Relaxed structures from a DFT study of AlH2Cl adsorbed on Al/Ir-terminated IrAl(110)

They can include metastable forms and reference structures, such as a clean host or a free molecule. Learned potentials proposed many of the starting structures, and made any amorphous part.

A slab (Al33ClH2Ir32), relaxed in rev-vdW-DF2 with the first 32 atoms held:
68
Lattice="10.4141 0 0 -3.4714 9.8185 0 0 0 22.5" pbc="T T F"
Ir 0.868 1.227 6
Al 3.471 1.227 6
Ir 6.075 1.227 6
Al 8.678 1.227 6
Al 0 3.682 6
Ir 2.603 3.682 6
Al 5.207 3.682 6
Ir 7.81 3.682 6
Ir -0.868 6.136 6
Al 1.736 6.136 6
Ir 4.339 6.136 6
Al 6.943 6.136 6
Al -1.736 8.591 6
Ir 0.868 8.591 6
Al 3.471 8.591 6
Ir 6.075 8.591 6
Al 0 0 8.126
Ir 2.603 0 8.126
Al 5.207 0 8.126
Ir 7.81 0 8.126
Ir -0.868 2.455 8.126
Al 1.736 2.455 8.126
Ir 4.339 2.455 8.126
Al 6.943 2.455 8.126
Al -1.736 4.909 8.126
Ir 0.868 4.909 8.126
Al 3.471 4.909 8.126
Ir 6.075 4.909 8.126
Ir -2.603 7.364 8.126
Al 0 7.364 8.126
Ir 2.603 7.364 8.126
Al 5.207 7.364 8.126
Ir 0.875 1.222 10.193
Ir 6.048 1.257 10.235
Ir 2.641 3.655 10.22
Ir 7.796 3.687 10.216
Ir -0.871 6.137 10.198
Ir 4.348 6.136 10.199
Ir 0.861 8.594 10.197
Ir 6.074 8.591 10.195
Al 3.462 1.212 10.278
Al 8.675 1.228 10.276
Al 0.005 3.684 10.252
Al 5.216 3.691 10.305
Al 1.736 6.131 10.273
Al 6.952 6.149 10.252
Al -1.743 8.584 10.267
Al 3.465 8.591 10.254
Ir -0.833 2.473 12.257
Ir 0.841 4.902 12.267
Ir 6.058 4.93 12.331
Ir 2.593 7.385 12.27
Ir 7.791 7.354 12.274
Ir -0.896 9.789 12.273
Ir 4.323 9.783 12.261
Ir 4.269 2.463 12.427
Al 5.199 0.003 12.474
Al 1.717 2.461 12.529
Al 8.651 4.897 12.543
Al 3.422 4.962 12.474
Al -0.01 7.344 12.516
Al 6.917 9.815 12.498
Al 7.059 2.402 12.644
Al 5.188 7.348 12.565
H 4.335 2.02 14.007
H 6.851 2.538 14.435
Al 5.536 3.652 14.361
Cl 4.86 4.135 16.298

A slab (Al33ClH2Ir32), relaxed in rev-vdW-DF2 with the first 32 atoms held:
68
Lattice="10.4141 0 0 -3.4714 9.8185 0 0 0 22.5" pbc="T T F"
Ir 0.868 1.227 6
Al 3.471 1.227 6
Ir 6.075 1.227 6
Al 8.678 1.227 6
Al 0 3.682 6
Ir 2.603 3.682 6
Al 5.207 3.682 6
Ir 7.81 3.682 6
Ir -0.868 6.136 6
Al 1.736 6.136 6
Ir 4.339 6.136 6
Al 6.943 6.136 6
Al -1.736 8.591 6
Ir 0.868 8.591 6
Al 3.471 8.591 6
Ir 6.075 8.591 6
Al 0 0 8.126
Ir 2.603 0 8.126
Al 5.207 0 8.126
Ir 7.81 0 8.126
Ir -0.868 2.455 8.126
Al 1.736 2.455 8.126
Ir 4.339 2.455 8.126
Al 6.943 2.455 8.126
Al -1.736 4.909 8.126
Ir 0.868 4.909 8.126
Al 3.471 4.909 8.126
Ir 6.075 4.909 8.126
Ir -2.603 7.364 8.126
Al 0 7.364 8.126
Ir 2.603 7.364 8.126
Al 5.207 7.364 8.126
Ir 0.864 1.228 10.199
Ir 6.067 1.232 10.194
Ir 2.602 3.685 10.199
Ir 7.766 3.707 10.227
Ir 4.383 6.102 10.239
Ir -0.907 6.17 10.227
Ir 0.86 8.597 10.194
Ir 6.122 8.561 10.239
Al 3.466 1.231 10.258
Al 8.678 1.226 10.259
Al -0.001 3.683 10.269
Al 5.184 3.659 10.28
Al 1.737 6.138 10.259
Al 6.945 6.135 10.298
Al -1.722 8.62 10.28
Al 3.469 8.593 10.268
Ir 7.795 0.032 12.269
Ir 2.616 0.05 12.284
Ir 4.296 2.426 12.283
Ir 9.526 2.448 12.268
Ir 0.867 4.931 12.268
Ir 2.568 7.368 12.269
Al -1.674 4.866 12.398
Al 5.1 7.439 12.402
Al -0.014 0.051 12.526
Al 6.928 2.425 12.476
Al 3.419 4.906 12.526
Ir 6.018 4.897 12.474
Ir -2.611 7.421 12.474
Al 0.023 7.388 12.476
Al 1.699 2.481 12.556
Al 1.739 9.816 12.556
H 6.221 4.247 13.97
H -1.931 7.448 13.97
Al 6.761 6.265 14.336
Cl 6.788 6.247 16.425

A slab (Al33ClH2Ir32), relaxed in rev-vdW-DF2 with the first 32 atoms held:
68
Lattice="10.4141 0 0 -3.4714 9.8185 0 0 0 22.5" pbc="T T F"
Ir 0.868 1.227 6
Al 3.471 1.227 6
Ir 6.075 1.227 6
Al 8.678 1.227 6
Al 0 3.682 6
Ir 2.603 3.682 6
Al 5.207 3.682 6
Ir 7.81 3.682 6
Ir -0.868 6.136 6
Al 1.736 6.136 6
Ir 4.339 6.136 6
Al 6.943 6.136 6
Al -1.736 8.591 6
Ir 0.868 8.591 6
Al 3.471 8.591 6
Ir 6.075 8.591 6
Al 0 0 8.126
Ir 2.603 0 8.126
Al 5.207 0 8.126
Ir 7.81 0 8.126
Ir -0.868 2.455 8.126
Al 1.736 2.455 8.126
Ir 4.339 2.455 8.126
Al 6.943 2.455 8.126
Al -1.736 4.909 8.126
Ir 0.868 4.909 8.126
Al 3.471 4.909 8.126
Ir 6.075 4.909 8.126
Ir -2.603 7.364 8.126
Al 0 7.364 8.126
Ir 2.603 7.364 8.126
Al 5.207 7.364 8.126
Ir 0.869 1.226 10.194
Ir 6.067 1.231 10.197
Ir 2.61 3.676 10.193
Ir 7.777 3.713 10.232
Ir -0.879 6.144 10.212
Ir 4.378 6.109 10.218
Ir 0.865 8.592 10.198
Ir 6.088 8.589 10.198
Al 3.465 1.219 10.267
Al 8.671 1.228 10.252
Al -0.009 3.684 10.276
Al 5.198 3.667 10.288
Al 1.741 6.139 10.251
Al 6.958 6.146 10.308
Al -1.728 8.6 10.264
Al 3.47 8.588 10.272
Ir 7.806 0.022 12.268
Ir 4.311 2.42 12.278
Ir 9.529 2.417 12.256
Ir 0.898 4.926 12.254
Ir 2.581 7.35 12.266
Ir -0.881 9.809 12.279
Ir 6.049 4.901 12.448
Al 5.16 7.415 12.437
Ir 7.804 7.359 12.352
Al 1.707 2.451 12.499
Al 6.933 2.45 12.494
Al 3.467 4.909 12.51
Al -0.02 7.358 12.541
Al 1.735 9.794 12.522
Al 6.932 9.79 12.559
Al -1.647 4.865 12.654
H 5.918 4.616 14.056
Al 7.082 6.286 14.469
Cl -1.656 4.928 15.157
H 6.288 6.826 15.729

A slab (Al33ClH2Ir32), relaxed in rev-vdW-DF2 with the first 32 atoms held:
68
Lattice="10.4141 0 0 -3.4714 9.8185 0 0 0 22.5" pbc="T T F"
Ir 0.868 1.227 6
Al 3.471 1.227 6
Ir 6.075 1.227 6
Al 8.678 1.227 6
Al 0 3.682 6
Ir 2.603 3.682 6
Al 5.207 3.682 6
Ir 7.81 3.682 6
Ir -0.868 6.136 6
Al 1.736 6.136 6
Ir 4.339 6.136 6
Al 6.943 6.136 6
Al -1.736 8.591 6
Ir 0.868 8.591 6
Al 3.471 8.591 6
Ir 6.075 8.591 6
Al 0 0 8.126
Ir 2.603 0 8.126
Al 5.207 0 8.126
Ir 7.81 0 8.126
Ir -0.868 2.455 8.126
Al 1.736 2.455 8.126
Ir 4.339 2.455 8.126
Al 6.943 2.455 8.126
Al -1.736 4.909 8.126
Ir 0.868 4.909 8.126
Al 3.471 4.909 8.126
Ir 6.075 4.909 8.126
Ir -2.603 7.364 8.126
Al 0 7.364 8.126
Ir 2.603 7.364 8.126
Al 5.207 7.364 8.126
Ir 0.875 1.221 10.194
Ir 6.027 1.257 10.239
Ir 2.642 3.648 10.227
Ir 7.766 3.717 10.239
Ir -0.867 6.133 10.199
Ir 4.384 6.111 10.227
Ir 0.871 8.591 10.199
Ir 6.083 8.586 10.194
Al 3.458 1.198 10.28
Al 8.681 1.225 10.268
Al -0.001 3.68 10.259
Al 5.205 3.683 10.298
Al 1.737 6.136 10.269
Al 6.966 6.159 10.28
Al -1.73 8.587 10.258
Al 3.472 8.592 10.259
Ir -0.832 2.451 12.269
Ir 0.868 4.888 12.268
Ir -2.56 7.392 12.283
Ir 2.624 7.37 12.268
Ir -0.88 9.768 12.283
Ir 4.355 9.786 12.269
Al 7.05 2.378 12.401
Al 3.41 4.952 12.398
Al 1.713 2.43 12.476
Ir 4.347 2.397 12.474
Al -1.683 4.913 12.526
Ir 6.132 4.921 12.474
Al 5.222 7.393 12.476
Al 1.75 9.768 12.526
Al 10.411 0.002 12.556
Al 0.037 7.338 12.555
H 3.667 2.373 13.97
H 5.926 5.571 13.97
Al 5.393 3.55 14.336
Cl 5.379 3.561 16.425

A slab (Al33ClH2Ir32), relaxed in rev-vdW-DF2 with the first 32 atoms held:
68
Lattice="10.4141 0 0 -3.4714 9.8185 0 0 0 22.5" pbc="T T F"
Ir 0.868 1.227 6
Al 3.471 1.227 6
Ir 6.075 1.227 6
Al 8.678 1.227 6
Al 0 3.682 6
Ir 2.603 3.682 6
Al 5.207 3.682 6
Ir 7.81 3.682 6
Ir -0.868 6.136 6
Al 1.736 6.136 6
Ir 4.339 6.136 6
Al 6.943 6.136 6
Al -1.736 8.591 6
Ir 0.868 8.591 6
Al 3.471 8.591 6
Ir 6.075 8.591 6
Al 0 0 8.126
Ir 2.603 0 8.126
Al 5.207 0 8.126
Ir 7.81 0 8.126
Ir -0.868 2.455 8.126
Al 1.736 2.455 8.126
Ir 4.339 2.455 8.126
Al 6.943 2.455 8.126
Al -1.736 4.909 8.126
Ir 0.868 4.909 8.126
Al 3.471 4.909 8.126
Ir 6.075 4.909 8.126
Ir -2.603 7.364 8.126
Al 0 7.364 8.126
Ir 2.603 7.364 8.126
Al 5.207 7.364 8.126
Ir 0.907 1.194 10.227
Ir 6.031 1.262 10.239
Ir 2.648 3.657 10.227
Ir 7.812 3.679 10.199
Ir -0.864 6.136 10.199
Ir 4.347 6.131 10.194
Ir 0.82 8.621 10.239
Ir 6.082 8.585 10.194
Al 3.469 1.229 10.298
Al 8.677 1.226 10.259
Al 0.001 3.681 10.269
Al 5.23 3.704 10.28
Al 1.737 6.138 10.259
Al 6.949 6.132 10.259
Al -1.749 8.562 10.28
Al 3.474 8.589 10.268
Ir 9.547 2.433 12.268
Ir 0.888 4.916 12.268
Ir 6.118 4.937 12.284
Ir 2.619 7.331 12.269
Ir 7.798 7.314 12.284
Ir 4.375 9.814 12.269
Al 1.675 2.498 12.398
Al 1.843 9.742 12.4
Ir 4.396 2.466 12.474
Al 6.995 2.458 12.526
Al 3.486 4.939 12.476
Al 0.014 7.313 12.526
Ir -0.86 9.761 12.474
Al 6.92 9.794 12.476
Al -1.699 4.883 12.555
Al 5.204 7.366 12.556
H 4.187 3.117 13.969
H -1.542 9.741 13.969
Al 3.662 1.093 14.337
Cl 3.646 1.104 16.426

A slab (Al33ClH2Ir32), relaxed in rev-vdW-DF2 with the first 32 atoms held:
68
Lattice="10.4141 0 0 -3.4714 9.8185 0 0 0 22.5" pbc="T T F"
Ir 0.868 1.227 6
Al 3.471 1.227 6
Ir 6.075 1.227 6
Al 8.678 1.227 6
Al 0 3.682 6
Ir 2.603 3.682 6
Al 5.207 3.682 6
Ir 7.81 3.682 6
Ir -0.868 6.136 6
Al 1.736 6.136 6
Ir 4.339 6.136 6
Al 6.943 6.136 6
Al -1.736 8.591 6
Ir 0.868 8.591 6
Al 3.471 8.591 6
Ir 6.075 8.591 6
Al 0 0 8.126
Ir 2.603 0 8.126
Al 5.207 0 8.126
Ir 7.81 0 8.126
Ir -0.868 2.455 8.126
Al 1.736 2.455 8.126
Ir 4.339 2.455 8.126
Al 6.943 2.455 8.126
Al -1.736 4.909 8.126
Ir 0.868 4.909 8.126
Al 3.471 4.909 8.126
Ir 6.075 4.909 8.126
Ir -2.603 7.364 8.126
Al 0 7.364 8.126
Ir 2.603 7.364 8.126
Al 5.207 7.364 8.126
Ir 0.865 1.227 10.199
Ir 6.067 1.232 10.194
Ir 2.603 3.685 10.199
Ir 7.766 3.707 10.227
Ir 4.384 6.101 10.239
Ir -0.906 6.17 10.227
Ir 0.861 8.597 10.194
Ir 6.123 8.56 10.239
Al 3.466 1.231 10.259
Al 8.678 1.225 10.259
Al -0.001 3.682 10.269
Al 5.184 3.659 10.28
Al 1.737 6.138 10.259
Al 6.946 6.134 10.297
Al -1.722 8.62 10.28
Al 3.469 8.593 10.268
Ir 2.617 0.05 12.284
Ir 7.796 0.032 12.269
Ir 4.297 2.426 12.284
Ir 9.527 2.448 12.268
Ir 0.868 4.93 12.268
Ir 2.568 7.367 12.269
Al -1.674 4.865 12.397
Al 5.1 7.439 12.401
Al -0.013 0.05 12.525
Al 6.929 2.425 12.476
Al 3.42 4.905 12.526
Ir 6.019 4.896 12.474
Ir -2.61 7.42 12.473
Al 0.024 7.387 12.476
Al 1.7 2.48 12.556
Al 1.74 9.816 12.556
H 6.223 4.246 13.969
H -1.929 7.446 13.969
Al 6.759 6.267 14.335
Cl 6.768 6.263 16.424
